Relaxed point defects in CuCdAlS3 (Cm)

Each is one defect in a periodic cell, named by the atoms that it adds and removes. Nearby atoms may have rearranged, and its site needn't be the most stable one. Unless it was free, the lattice is the bulk crystal's, which may come from another functional.

P in place of one S atom (Al8Cd8Cu8PS23, charge +1), loosely relaxed in r2SCAN:
48
Lattice="2.3575 7.668 -5.0035 2.3575 -7.668 -5.0035 -10.4536 0 -4.975" pbc="T T T"
S -3.019 -1.93 -11.977
Al -5.259 -1.91 -11.835
Al -5.24 1.921 -11.81
S -3.021 1.908 -11.817
S -5.864 -3.847 -10.687
S -5.921 -0.008 -10.703
S -5.903 3.856 -10.704
Cu -1.58 -1.436 -10.366
S 0.58 1.901 -10.396
Cu -1.703 2.019 -9.922
S -8.56 -1.927 -8.85
S -8.559 1.924 -8.855
S -8.482 -5.753 -8.835
S -2.168 0.038 -8.835
S -2.144 4.008 -8.843
S -8.547 5.748 -8.835
S -2.237 -4.715 -8.648
Cd -4.647 -0.036 -8.517
Cd -4.627 3.886 -8.513
Cd -4.711 -3.941 -8.418
Cd 1.814 -1.943 -8.413
Cd 1.925 1.928 -8.233
S -5.379 1.928 -7.126
S 1.051 -3.868 -6.953
S -5.348 -1.924 -7.013
Al -7.606 -1.91 -6.851
S 1.092 -0.052 -6.929
Al -1.121 -0.034 -6.888
Al -7.611 1.904 -6.855
Al -1.125 3.901 -6.875
S 1.092 3.913 -6.94
Al -1.114 -7.551 -6.713
Al -1.153 -4.035 -6.734
S -1.811 -1.978 -5.787
S -1.679 1.931 -5.772
S -8.209 0 -5.678
S -1.782 5.789 -5.678
Cu -3.878 1.762 -5.486
Cu -4.007 -1.952 -5.201
Cu 2.357 -3.831 -5.029
Cu -10.424 -0.015 -4.975
Cu 2.335 -0.006 -4.984
Cu 2.349 3.843 -5.005
P -4.54 0.529 -3.749
Cd -0.578 -1.883 -3.481
Cd -6.973 0.044 -3.386
Cd -0.557 1.897 -3.432
S -1.249 0.005 -1.922

P in place of one S atom (Al16Cd16Cu16PS47, charge -1), relaxed in r2SCAN:
96
Lattice="4.715 7.668 -10.007 -4.715 7.668 10.007 10.4536 7.668 4.975" pbc="T T T"
S 7.455 9.57 -6.957
Al 5.241 9.582 -6.867
S 4.577 7.668 -5.714
S 4.584 11.498 -5.717
S 11.004 13.424 -5.721
S 8.34 11.495 -3.874
S 1.909 5.751 -3.844
S 1.908 9.586 -3.844
Cd 5.858 7.669 -3.464
Cd 5.859 11.492 -3.468
Cd 12.258 13.415 -3.458
S 5.127 5.757 -1.975
S 5.127 9.58 -1.974
S 11.548 11.492 -1.982
S 5.121 13.388 -1.984
S 11.529 15.335 -1.981
Al 2.889 5.746 -1.855
Al 2.89 9.59 -1.855
Al 9.314 11.499 -1.881
Al 2.886 13.439 -1.856
Al 9.287 15.335 -1.866
S 2.25 3.828 -0.704
S 2.268 7.668 -0.696
S 8.656 9.578 -0.729
S 2.25 11.508 -0.704
S 8.664 13.396 -0.74
S 2.235 15.336 -0.707
Cu 0.006 3.836 -0.011
Cu 6.416 5.769 -0.036
Cu 0.037 7.672 0.018
Cu 6.417 9.568 -0.035
Cu 0.006 11.503 -0.012
Cu 12.807 11.508 -0.028
Cu 6.408 13.413 -0.005
Cu 12.799 15.337 -0.028
Cu 12.807 19.166 -0.028
P 6.046 15.337 1.027
S -0.438 1.915 1.139
S 5.975 7.668 1.135
S 5.978 11.465 1.129
S -0.438 13.422 1.14
S -0.412 5.751 1.157
S -0.412 9.589 1.158
Cd 9.899 9.592 1.546
Cd 9.863 17.219 1.549
Cd 3.509 3.788 1.572
Cd 3.503 7.668 1.575
Cd 3.509 11.548 1.572
Cd 9.864 13.453 1.55
Cd 3.677 15.335 1.576
S 2.772 5.74 3.037
S 9.166 7.668 3.018
S 2.772 9.595 3.038
S 9.174 11.505 3.022
S 2.74 13.433 3.05
S 9.174 19.166 3.022
Al 6.933 7.668 3.134
Al 6.932 11.509 3.132
Al 0.526 13.421 3.14
Al 6.929 15.336 3.08
S 9.202 15.336 3.085
Al 6.932 19.162 3.132
Al 0.538 5.749 3.158
Al 0.538 9.587 3.158
S -0.108 7.668 4.308
S 6.289 9.58 4.287
S -0.131 11.505 4.291
S 6.305 13.4 4.3
S 6.305 17.271 4.299
Cu 4.049 5.752 4.985
Cu -2.352 7.669 5.001
Cu 4.049 9.586 4.986
Cu 4.06 13.422 4.965
Cu 4.06 17.251 4.966
S -2.796 5.749 6.148
S 3.61 7.669 6.14
S -2.796 9.589 6.148
S 3.626 11.511 6.133
S 3.622 15.336 6.131
Cd 7.543 9.587 6.55
Cd 1.145 11.514 6.539
Cd 7.556 13.42 6.531
Cd 7.555 17.252 6.53
Cd 1.134 7.668 6.602
S 0.405 9.618 8.021
S 6.834 11.512 8.026
S 6.83 15.336 8.025
Al 4.6 11.503 8.127
Al 4.594 15.335 8.125
Al -1.83 9.565 8.151
S 3.948 9.607 9.266
S 3.94 13.424 9.278
Cu -4.708 7.669 9.991
Cu 1.686 9.593 9.999
S 1.263 11.54 11.136
Cd 5.185 13.413 11.553

P in place of one S atom (Al16Cd16Cu16PS47, atomic moments summing to 0.7 μB), relaxed in r2SCAN:
96
Lattice="4.715 7.668 -10.007 -4.715 7.668 10.007 10.4536 7.668 4.975" pbc="T T T"
S 7.456 9.572 -6.95
Al 5.232 9.579 -6.862
S 4.581 7.668 -5.704
S 4.586 11.501 -5.715
S 11 13.415 -5.738
S 1.919 5.752 -3.852
S 1.919 9.585 -3.852
S 8.337 11.502 -3.873
Cd 5.859 11.475 -3.475
Cd 12.258 13.413 -3.469
Cd 5.848 7.667 -3.446
S 5.123 5.746 -1.963
S 5.124 9.589 -1.962
S 11.541 11.502 -1.98
S 5.11 13.408 -2.018
S 11.54 15.338 -1.994
Al 2.884 5.745 -1.855
Al 2.886 9.589 -1.856
Al 9.31 11.491 -1.881
Al 2.868 13.439 -1.858
Al 9.307 15.338 -1.887
S 2.242 3.824 -0.708
S 2.258 7.668 -0.702
S 8.643 9.586 -0.72
S 2.242 11.51 -0.708
S 8.68 13.412 -0.74
S 2.223 15.335 -0.703
S 8.679 17.263 -0.738
Cu 6.398 13.45 -0.074
Cu 0.03 7.672 0.015
Cu 6.4 9.613 -0.011
Cu 12.807 11.505 -0.03
Cu 12.8 15.337 -0.034
S -0.438 1.918 1.142
S 5.972 7.67 1.129
S 5.965 11.552 1.138
S -0.438 13.42 1.143
P 6 15.337 1.067
S -0.422 5.751 1.15
S -0.423 9.589 1.152
Cd 9.897 9.588 1.548
Cd 3.471 3.796 1.568
Cd 3.495 7.667 1.564
Cd 3.47 11.538 1.568
Cd 9.892 13.447 1.555
Cd 3.598 15.335 1.585
Cd 9.892 17.23 1.555
S 2.774 5.742 3.033
S 9.166 7.669 3.024
S 2.774 9.592 3.034
S 9.173 11.51 3.022
S 9.173 19.166 3.022
Al 0.536 5.747 3.148
Al 6.935 7.669 3.128
Al 0.535 9.588 3.149
Al 6.941 11.526 3.148
Al 0.517 13.423 3.147
S 2.741 13.43 3.058
Al 6.945 15.339 3.134
S 9.2 15.338 3.074
Al 6.94 19.149 3.148
S -0.118 7.667 4.291
S 6.285 9.591 4.269
S -0.129 11.502 4.293
S 6.295 13.415 4.312
S 6.295 17.262 4.313
Cu 4.051 5.749 4.978
Cu -2.357 7.668 5.001
Cu 10.449 7.668 4.967
Cu 4.051 9.591 4.977
Cu 10.455 11.503 4.965
Cu 4.05 13.423 4.979
Cu 4.049 17.251 4.979
Cu 10.455 19.172 4.965
S -2.801 5.75 6.145
S 3.623 7.67 6.126
S -2.801 9.586 6.146
S 3.622 11.505 6.134
S 3.609 15.337 6.14
Cd 1.147 7.667 6.542
Cd 7.543 9.595 6.538
Cd 1.145 11.527 6.533
Cd 7.556 13.427 6.554
Cd 7.555 17.249 6.556
S 0.395 9.594 7.99
S 6.826 11.506 8.027
S 6.813 15.337 8.036
Al -1.847 9.563 8.15
Al 4.596 11.515 8.126
Al 4.577 15.336 8.134
S 3.926 13.419 9.287
Cu 1.681 9.558 9.933
Cu 8.092 11.5 9.977
Cu 1.681 13.395 9.995
S 1.25 11.456 11.145
Cd 5.182 13.42 11.554

Sb in place of one S atom (Al8Cd8Cu8S23Sb, charge +1), loosely relaxed in r2SCAN:
48
Lattice="2.3575 7.668 -5.0035 2.3575 -7.668 -5.0035 -10.4536 0 -4.975" pbc="T T T"
S -3.025 -1.936 -11.95
S -3.024 1.934 -11.954
Al -5.275 -2.105 -11.907
Al -5.276 2.102 -11.909
S -5.88 -3.957 -10.686
S -5.878 3.954 -10.683
Sb -5.957 -0.002 -10.476
Cu -1.696 1.917 -10.059
Cu -1.699 -1.897 -10.046
S -8.557 -5.718 -8.916
S -2.089 0.013 -8.852
S -8.555 5.719 -8.916
S -2.12 -3.799 -8.842
S -8.492 -1.983 -8.838
S -8.485 1.982 -8.838
S -2.128 3.804 -8.84
Cd 1.804 -1.91 -8.475
Cd 1.804 1.912 -8.47
Cd -4.59 -3.819 -8.444
Cd -4.598 3.814 -8.437
Cd -4.517 -0.002 -8.211
S 1.076 -3.815 -6.994
S 1.088 -0.002 -6.957
S 1.07 3.819 -6.991
Al -1.159 -3.826 -6.845
S -5.291 -1.98 -6.849
Al -7.514 -1.868 -6.812
Al -1.148 0.003 -6.847
Al -7.512 1.863 -6.809
S -5.29 1.974 -6.842
Al -1.165 3.828 -6.843
S -1.814 -5.751 -5.708
S -1.794 -1.91 -5.683
S -8.225 -0.002 -5.681
S -1.79 1.912 -5.677
S -1.817 5.755 -5.707
Cu 2.355 -3.83 -5.091
Cu 2.354 3.833 -5.088
Cu -4.016 -1.93 -4.933
Cu -4.009 1.927 -4.93
Cu 2.006 -0.001 -4.836
S -4.509 -0.001 -3.834
Cd -0.557 -1.918 -3.437
Cd -6.995 -0.003 -3.397
Cd -0.55 1.919 -3.435
S -1.272 0.001 -1.963
Al -3.515 0.001 -1.853
Cu -0.012 0 -0.015

Sb in place of one S atom (Al16Cd16Cu16S47Sb, charge -1), loosely relaxed in r2SCAN:
96
Lattice="4.715 7.668 -10.007 -4.715 7.668 10.007 10.4536 7.668 4.975" pbc="T T T"
S 7.541 9.663 -7.039
Al 5.287 9.674 -6.935
S 11.007 13.427 -5.71
Sb 4.434 7.67 -5.619
S 8.308 11.506 -3.908
S 1.832 5.683 -3.837
S 1.832 9.652 -3.839
Cd 5.824 11.444 -3.483
Cd 5.928 7.668 -3.405
Cd 12.326 13.44 -3.444
S 11.523 11.507 -2.014
S 5.115 13.399 -1.993
S 11.431 15.335 -2.022
S 5.125 5.737 -1.914
Al 2.889 5.751 -1.886
Al 2.888 9.584 -1.887
S 5.123 9.598 -1.913
Al 9.284 11.503 -1.917
Al 2.884 13.417 -1.879
Al 9.212 15.336 -1.944
S 8.613 13.416 -0.772
S 2.248 3.836 -0.736
S 2.237 7.668 -0.744
S 8.67 9.583 -0.749
S 2.247 11.498 -0.735
S 2.251 15.335 -0.726
Cu 6.445 9.58 -0.013
Cu 6.387 13.427 -0.046
Cu 12.475 15.336 0.045
S -0.401 1.974 1.05
S -0.424 5.769 1.102
S 5.996 7.668 1.127
S -0.425 9.569 1.103
S 6.019 11.502 1.118
S -0.4 13.367 1.05
S 5.948 15.337 1.113
Cd 3.547 3.88 1.479
Cd 3.515 7.667 1.49
Cd 9.902 9.588 1.523
Cd 3.548 11.457 1.478
Cd 9.82 13.414 1.51
Cd 9.82 17.257 1.51
Cd 3.462 15.335 1.567
S 2.783 5.767 2.981
S 9.172 7.667 3.002
S 2.784 9.569 2.98
S 9.152 11.495 2.996
S 2.826 13.341 2.968
S 9.146 15.335 2.998
S 9.152 19.176 2.998
Al 0.546 5.786 3.102
Al 6.936 7.667 3.135
Al 0.547 9.548 3.102
Al 6.925 11.488 3.137
Al 0.571 13.33 3.074
Al 6.912 15.335 3.11
Al 6.926 19.182 3.138
S -0.111 11.419 4.249
S -0.109 3.916 4.251
S -0.117 7.667 4.266
S 6.292 9.577 4.297
S 6.297 13.417 4.274
S 6.297 17.254 4.274
Cu 4.038 5.752 4.943
Cu 4.039 9.595 4.942
Cu 10.473 11.549 4.894
Cu 4.046 13.423 4.94
Cu 10.46 15.339 4.914
Cu 4.047 17.263 4.941
Cu 10.471 19.126 4.899
Cu -2.347 7.669 5
S -2.791 5.748 6.127
S 3.546 7.672 6.067
S -2.791 9.588 6.127
S 3.594 11.507 6.098
S 3.69 15.341 6.116
Cd 1.109 11.559 6.522
Cd 7.563 13.415 6.529
Cd 7.562 17.254 6.529
Cd 1.083 7.667 6.55
Cd 7.611 9.562 6.563
S 0.401 9.605 8.013
S 6.808 11.495 7.993
S 6.859 15.335 8.025
Al -1.831 9.585 8.128
Al 4.569 11.5 8.089
Al 4.625 15.335 8.111
S 3.898 9.589 9.235
S 3.955 13.419 9.258
Cu 8.115 11.503 9.923
Cu 8.114 19.17 9.923
Cu 1.671 9.582 9.962
Cu 1.73 13.424 9.994
S 1.304 11.504 11.127
Cd 5.187 13.413 11.531
Cu 5.742 15.34 14.96

Sb in place of one S atom (Al16Cd16Cu16S47Sb, atomic moments summing to 0.7 μB), relaxed in r2SCAN:
96
Lattice="4.715 7.668 -10.007 -4.715 7.668 10.007 10.4536 7.668 4.975" pbc="T T T"
S 7.474 9.627 -6.996
Al 5.22 9.743 -6.94
S 11 13.42 -5.722
Sb 4.469 7.667 -5.573
S 8.31 11.502 -3.9
S 1.887 5.68 -3.845
S 1.885 9.657 -3.844
Cd 5.832 11.477 -3.471
Cd 12.287 13.417 -3.47
Cd 5.918 7.667 -3.288
S 11.518 11.504 -2.003
S 5.116 13.415 -1.981
S 11.479 15.335 -2.008
S 5.132 5.702 -1.888
S 5.13 9.633 -1.89
Al 9.279 11.496 -1.907
Al 2.883 13.422 -1.869
Al 9.241 15.336 -1.918
Al 2.902 5.743 -1.85
Al 2.9 9.592 -1.849
S 8.622 13.417 -0.762
S 2.239 3.829 -0.717
S 2.239 7.667 -0.733
S 8.661 9.585 -0.734
S 2.239 11.506 -0.717
S 2.24 15.336 -0.715
Cu 6.445 9.598 0.016
Cu 6.393 13.431 -0.036
Cu 12.459 15.337 0.099
S -0.435 1.97 1.051
S -0.435 5.771 1.105
S 5.994 7.669 1.129
S -0.436 9.566 1.108
S 5.99 11.519 1.132
S -0.433 13.367 1.051
S 5.934 15.335 1.126
Cd 3.519 3.846 1.526
Cd 3.517 7.668 1.519
Cd 9.896 9.578 1.533
Cd 3.518 11.49 1.526
Cd 9.836 13.413 1.507
Cd 9.834 17.259 1.507
Cd 3.45 15.336 1.572
S 2.777 5.763 3
S 9.17 7.668 3.019
S 2.777 9.572 3
S 9.156 11.503 2.991
S 2.76 13.377 3.012
S 9.153 15.336 2.991
S 9.156 19.169 2.993
Al 0.541 5.803 3.101
Al 6.936 7.667 3.135
Al 0.541 9.531 3.102
Al 6.924 11.503 3.137
Al 0.506 13.26 3.066
Al 6.914 15.335 3.115
Al 6.923 19.168 3.137
S -0.128 3.949 4.271
S -0.121 7.667 4.283
S 6.286 9.583 4.285
S -0.126 11.387 4.27
S 6.287 13.424 4.281
S 6.286 17.248 4.282
Cu 10.46 11.548 4.901
Cu 10.454 15.338 4.915
Cu 10.459 19.123 4.904
Cu 4.039 5.749 4.957
Cu -2.355 7.668 4.998
Cu 4.039 9.593 4.957
Cu 4.043 13.426 4.953
Cu 4.042 17.255 4.951
S -2.8 5.757 6.141
S 3.583 7.67 6.09
S -2.8 9.579 6.141
S 3.595 11.507 6.106
S 3.653 15.34 6.13
Cd 7.57 9.586 6.537
Cd 1.117 11.526 6.535
Cd 7.553 13.422 6.537
Cd 7.551 17.248 6.537
Cd 1.115 7.668 6.555
S 0.401 9.589 8.027
S 6.803 11.499 8.004
S 6.839 15.335 8.03
Al -1.831 9.581 8.137
Al 4.564 11.507 8.1
Al 4.606 15.335 8.122
S 3.906 9.587 9.245
S 3.947 13.418 9.273
Cu 8.1 11.528 9.928
Cu 8.103 19.144 9.928
Cu 1.676 9.573 9.974
Cu 1.732 13.41 10.024
S 1.275 11.486 11.139
Cd 5.181 13.425 11.541
Cu 5.738 15.338 14.971

Fe in place of one Al atom (Al7Cd8Cu8FeS24, charge -1, atomic moments summing to 3.7 μB), loosely relaxed in r2SCAN:
48
Lattice="2.3575 7.668 -5.0035 2.3575 -7.668 -5.0035 -10.4536 0 -4.975" pbc="T T T"
S -2.989 -1.911 -11.923
S -2.988 1.905 -11.925
Al -5.222 -1.92 -11.833
Al -5.22 1.915 -11.832
S -5.859 -3.847 -10.679
S -5.864 -0.003 -10.668
S -5.859 3.842 -10.679
Cu -1.661 -1.948 -10
Cu -1.666 1.942 -9.999
S -2.119 -0.004 -8.857
S -8.542 -5.755 -8.819
S -2.135 -3.848 -8.837
S -8.541 -1.929 -8.844
S -8.543 1.922 -8.843
S -2.137 3.843 -8.838
S -8.542 5.753 -8.821
Cd 1.77 -1.932 -8.482
Cd 1.768 1.928 -8.485
Cd -4.598 -3.867 -8.421
Cd -4.58 -0.003 -8.424
Cd -4.597 3.864 -8.421
S 1.072 -3.829 -6.958
S -5.338 -1.929 -6.966
S 1.083 -0.002 -6.969
S -5.337 1.926 -6.969
S 1.072 3.823 -6.956
Al -1.156 -0.002 -6.853
Al -1.173 -3.834 -6.823
Al -7.575 -1.914 -6.849
Al -7.574 1.909 -6.849
Al -1.174 3.827 -6.825
S -1.83 -5.683 -5.681
S -1.811 -1.898 -5.688
S -8.195 -0.002 -5.685
S -1.809 1.893 -5.687
S -1.821 5.674 -5.675
Cu 2.352 -3.848 -5.028
Cu -4.074 -1.903 -5.015
Cu -10.434 -0.001 -4.985
Cu 2.346 -0.003 -5.026
Cu -4.073 1.901 -5.018
Cu 2.352 3.843 -5.025
S -4.518 0.001 -3.888
Cd -0.572 -1.888 -3.411
Cd -6.931 -0.003 -3.415
Cd -0.573 1.883 -3.41
S -1.218 -0.005 -1.918
Fe -3.523 -0.005 -1.84

Fe in place of one Al atom (Al7Cd8Cu8FeS24, charge +1, atomic moments summing to 3.7 μB), loosely relaxed in r2SCAN:
48
Lattice="2.3575 7.668 -5.0035 2.3575 -7.668 -5.0035 -10.4536 0 -4.975" pbc="T T T"
S -2.97 -1.916 -11.955
S -2.968 1.912 -11.95
Al -5.206 -1.919 -11.84
Al -5.205 1.913 -11.84
S -5.859 -3.834 -10.684
S -5.86 -0.003 -10.688
S -5.858 3.827 -10.684
Cu -1.691 -1.933 -10.008
Cu -1.681 1.925 -10.003
S -2.131 -0.003 -8.854
S -8.535 -5.746 -8.838
S -2.136 -3.844 -8.844
S -8.542 -1.913 -8.829
S -8.541 1.91 -8.83
S -2.133 3.839 -8.845
S -8.537 5.744 -8.837
Cd 1.788 -1.928 -8.461
Cd 1.791 1.925 -8.456
Cd -4.609 -3.837 -8.428
Cd -4.605 -0.003 -8.439
Cd -4.605 3.831 -8.43
S 1.074 -3.832 -6.958
S 1.084 -0.003 -6.97
S 1.074 3.829 -6.954
S -5.332 -1.914 -6.948
Al -1.155 -0.004 -6.85
S -5.332 1.91 -6.95
Al -1.167 -3.823 -6.834
Al -7.569 -1.919 -6.827
Al -7.568 1.913 -6.826
Al -1.168 3.815 -6.834
S -1.831 -5.696 -5.675
S -1.808 -1.904 -5.688
S -8.204 -0.003 -5.675
S -1.808 1.896 -5.688
S -1.836 5.687 -5.676
Cu 2.343 -3.823 -5.026
Cu -4.075 -1.905 -5.008
Cu 2.346 -0.002 -5.027
Cu -4.076 1.902 -5.01
Cu 2.345 3.822 -5.023
S -4.451 -0.001 -3.848
Cd -0.57 -1.91 -3.424
Cd -6.931 -0.001 -3.426
Cd -0.567 1.904 -3.424
S -1.275 -0.002 -1.934
Fe -3.547 -0.005 -1.79
Cu -0.005 0 -0.032

Fe in place of one Al atom (Al7Cd8Cu8FeS24, charge -3, atomic moments summing to 2.3 μB), relaxed in r2SCAN:
48
Lattice="2.3575 7.668 -5.0035 2.3575 -7.668 -5.0035 -10.4536 0 -4.975" pbc="T T T"
S -2.988 1.774 -12.028
Al -5.213 1.867 -11.884
Al -5.25 -1.919 -11.727
S -3.066 -1.896 -11.594
S -5.907 3.769 -10.791
S -5.907 -3.881 -10.666
S -5.916 0.025 -10.643
Cu -1.697 1.919 -10.105
Cu -1.599 -1.965 -9.806
S -8.568 -5.814 -8.856
S -8.571 1.958 -8.874
S -2.123 -3.917 -8.788
S -8.471 -1.933 -8.814
S -2.1 0.031 -8.808
S -2.083 3.796 -8.843
S -8.485 5.77 -8.774
Cd -4.565 4.309 -8.586
Cd 1.793 -1.957 -8.536
Cd 1.74 1.959 -8.479
Cd -4.501 7.327 -8.515
Cd -4.599 -3.915 -8.421
Cd -4.582 0.041 -8.403
S -5.319 2.107 -7.131
S -5.298 -1.94 -6.968
S 1.086 -0.018 -6.984
S 1.06 -3.82 -6.939
Al -7.54 1.952 -6.91
S 1.056 3.855 -6.94
Al -1.186 -3.878 -6.77
Al -7.538 -1.917 -6.771
Al -1.15 0.004 -6.812
Al -1.191 3.848 -6.807
S -8.201 0.066 -5.771
S -1.831 -5.728 -5.665
S -1.792 -1.905 -5.677
S -1.808 1.901 -5.673
S -1.849 5.698 -5.684
Cu -4.135 1.882 -5.159
Cu 2.311 -3.87 -4.999
Cu 2.306 0.006 -5.008
Cu 2.344 3.878 -5.032
Cu -4.043 -1.888 -4.947
S -4.448 0.054 -3.886
Cd -0.515 -1.866 -3.411
Cd -0.6 1.852 -3.361
S -1.28 -0.039 -1.94
Fe -3.547 -0.007 -1.794
Cu 0.024 -0.028 -0.088

Fe in place of one Al atom (Al7Cd8Cu8FeS24, charge -2, atomic moments summing to 2.8 μB), relaxed in r2SCAN:
48
Lattice="2.3575 7.668 -5.0035 2.3575 -7.668 -5.0035 -10.4536 0 -4.975" pbc="T T T"
S -2.994 -1.898 -11.923
S -2.996 1.895 -11.92
Al -5.221 -1.922 -11.835
Al -5.223 1.916 -11.833
S -5.853 -3.858 -10.685
S -5.86 -0.004 -10.663
S -5.856 3.853 -10.684
Cu -1.67 -1.959 -9.988
Cu -1.668 1.956 -9.986
S -8.518 -1.938 -8.863
S -8.523 1.933 -8.859
S -8.548 -5.773 -8.813
S -2.134 -3.859 -8.826
S -2.114 -0.002 -8.847
S -2.134 3.854 -8.822
S -8.548 5.769 -8.814
Cd 1.739 -1.963 -8.509
Cd 1.739 1.955 -8.51
Cd -4.588 -3.89 -8.42
Cd -4.569 -0.003 -8.418
Cd -4.59 3.883 -8.419
S -5.332 -1.939 -6.978
S 1.087 -0.004 -6.988
S -5.33 1.933 -6.977
S 1.067 -3.84 -6.945
Al -7.568 -1.908 -6.865
Al -7.567 1.902 -6.863
S 1.068 3.832 -6.947
Al -1.181 -3.862 -6.796
Al -1.151 -0.002 -6.839
Al -1.18 3.86 -6.793
S -1.847 -5.702 -5.678
S -1.808 -1.902 -5.69
S -8.201 -0.003 -5.706
S -1.81 1.899 -5.693
S -1.848 5.701 -5.677
Cu 2.357 -3.875 -5.028
Cu -4.072 -1.889 -5.02
Cu 2.344 -0.001 -5.04
Cu -4.073 1.879 -5.017
Cu 2.353 3.868 -5.026
S -4.477 -0.006 -3.865
Cd -0.559 -1.856 -3.395
Cd -6.87 0.001 -3.433
Cd -0.566 1.851 -3.397
S -1.262 -0.003 -1.94
Fe -3.548 0 -1.775
Cu 0.003 -0.002 -0.054

Fe in place of one Al atom (Al7Cd8Cu8FeS24, atomic moments summing to 4.6 μB), loosely relaxed in r2SCAN:
48
Lattice="2.3575 7.668 -5.0035 2.3575 -7.668 -5.0035 -10.4536 0 -4.975" pbc="T T T"
S -2.975 -1.914 -11.945
S -2.976 1.91 -11.944
Al -5.215 -1.916 -11.847
Al -5.215 1.91 -11.847
S -5.859 -3.832 -10.682
S -5.86 -0.003 -10.683
S -5.86 3.826 -10.683
Cu -1.676 -1.937 -10
Cu -1.676 1.933 -9.998
S -2.128 -0.002 -8.854
S -8.537 -5.755 -8.839
S -2.137 -3.849 -8.844
S -8.54 -1.919 -8.837
S -8.54 1.912 -8.836
S -2.137 3.845 -8.843
S -8.537 5.746 -8.839
Cd 1.792 -1.929 -8.456
Cd 1.792 1.926 -8.457
Cd -4.61 -3.842 -8.427
Cd -4.601 -0.003 -8.437
Cd -4.611 3.838 -8.428
S 1.072 -3.834 -6.95
S 1.082 -0.002 -6.965
S -5.341 1.911 -6.951
S 1.072 3.829 -6.951
S -5.341 -1.916 -6.949
Al -1.155 -0.002 -6.854
Al -1.168 -3.821 -6.837
Al -7.58 -1.922 -6.839
Al -7.58 1.916 -6.838
Al -1.167 3.817 -6.837
S -1.834 -5.688 -5.676
S -1.811 -1.901 -5.687
S -8.2 -0.004 -5.675
S -1.811 1.897 -5.687
S -1.834 5.684 -5.675
Cu 2.355 -3.834 -5.024
Cu -4.068 -1.899 -5.013
Cu 2.358 -0.003 -5.028
Cu -4.068 1.896 -5.014
Cu 2.355 3.825 -5.026
S -4.458 -0.001 -3.848
Cd -0.56 -1.908 -3.417
Cd -6.928 -0.002 -3.42
Cd -0.56 1.903 -3.417
S -1.279 -0.002 -1.929
Fe -3.551 -0.003 -1.793
Cu 0.007 -0.005 -0.041

Na in place of one Al atom (Al7Cd8Cu8NaS24), loosely relaxed in r2SCAN:
48
Lattice="2.3575 7.668 -5.0035 2.3575 -7.668 -5.0035 -10.4536 0 -4.975" pbc="T T T"
Cu -5.291 0.001 -14.479
S -2.888 -1.867 -11.902
S -2.891 1.869 -11.904
Al -5.134 -1.891 -11.787
Al -5.137 1.892 -11.786
Na 0.064 -0.001 -11.196
S -5.821 -3.811 -10.656
S -5.821 3.813 -10.656
S -5.852 0 -10.636
Cu -8.052 -3.747 -9.933
Cu -1.708 -2.076 -9.921
Cu -1.711 2.075 -9.924
Cu -8.053 3.752 -9.936
S -2.055 0 -8.965
S -8.42 -5.711 -8.797
S -2.133 -3.995 -8.807
S -2.132 3.993 -8.805
S -8.42 5.712 -8.796
Cd -4.569 -3.884 -8.399
Cd 1.916 -2.013 -8.374
Cd -4.503 0.002 -8.438
Cd 1.914 2.016 -8.377
Cd -4.569 3.885 -8.397
S -5.365 -1.921 -7.027
Al -1.063 -0.001 -6.976
S 1.176 0.002 -7.019
S -5.367 1.922 -7.026
S 1.141 -3.918 -6.884
Al -7.602 -1.954 -6.865
Al -7.603 1.956 -6.864
S 1.141 3.922 -6.886
Al -1.11 -3.817 -6.819
Al -1.11 3.817 -6.816
S -1.782 -1.848 -5.862
S -1.783 1.846 -5.861
S -8.103 0.001 -5.672
S -1.834 -5.318 -5.392
S -1.831 5.318 -5.389
Cu -4.022 -1.916 -5.188
Cu -4.022 1.91 -5.188
Cu 2.349 0.004 -5.018
S -4.109 -0.002 -3.994
S 1.772 -1.87 -3.824
S 1.768 1.875 -3.823
Cd -0.773 -1.88 -3.507
Cd -6.795 0.001 -3.456
Cd -0.777 1.884 -3.506
S -2.404 0 -2.707

Na in place of one Al atom (Al7Cd8Cu8NaS24, charge +2, atomic moments summing to 1.7 μB), relaxed in r2SCAN:
48
Lattice="2.3575 7.668 -5.0035 2.3575 -7.668 -5.0035 -10.4536 0 -4.975" pbc="T T T"
Cu -5.324 0.005 -14.515
S -2.877 -1.896 -11.889
S -2.881 1.898 -11.885
Al -5.132 -1.906 -11.792
Al -5.134 1.907 -11.79
Na -0.042 0 -11.246
S -5.826 -3.821 -10.668
S -5.841 -0.001 -10.661
S -5.822 3.824 -10.665
Cu -8.058 -3.744 -9.943
Cu -1.695 -2.108 -9.868
Cu -1.682 2.1 -9.878
Cu -8.058 3.755 -9.943
S -2.024 -0.002 -8.973
S -8.422 -5.703 -8.801
S -2.131 -4.037 -8.792
S -2.115 4.032 -8.805
S -8.424 5.711 -8.803
Cd -4.499 -0.002 -8.478
Cd -4.588 -3.875 -8.422
Cd 1.917 -2.019 -8.374
Cd 1.921 2.013 -8.362
Cd -4.572 3.88 -8.424
S -5.342 -1.908 -7.034
Al -1.027 -0.009 -6.972
S 1.204 -0.005 -7.011
S -5.336 1.913 -7.038
S 1.141 -3.938 -6.891
Al -7.583 -1.949 -6.861
Al -7.578 1.954 -6.861
S 1.14 3.934 -6.887
Al -1.1 -3.824 -6.796
Al -1.102 3.819 -6.799
S -1.777 -1.848 -5.866
S -1.773 1.836 -5.871
S -8.121 0.003 -5.695
S -1.833 -5.342 -5.38
S -1.841 5.339 -5.388
Cu -4.028 -1.883 -5.175
Cu -4.017 1.905 -5.187
Cu 2.354 0 -5.004
S -4.09 0.01 -3.964
S 1.778 -1.867 -3.823
S 1.786 1.875 -3.824
Cd -0.766 -1.868 -3.506
Cd -0.762 1.868 -3.508
Cd -6.962 0.004 -3.443
S -2.423 -0.003 -2.68
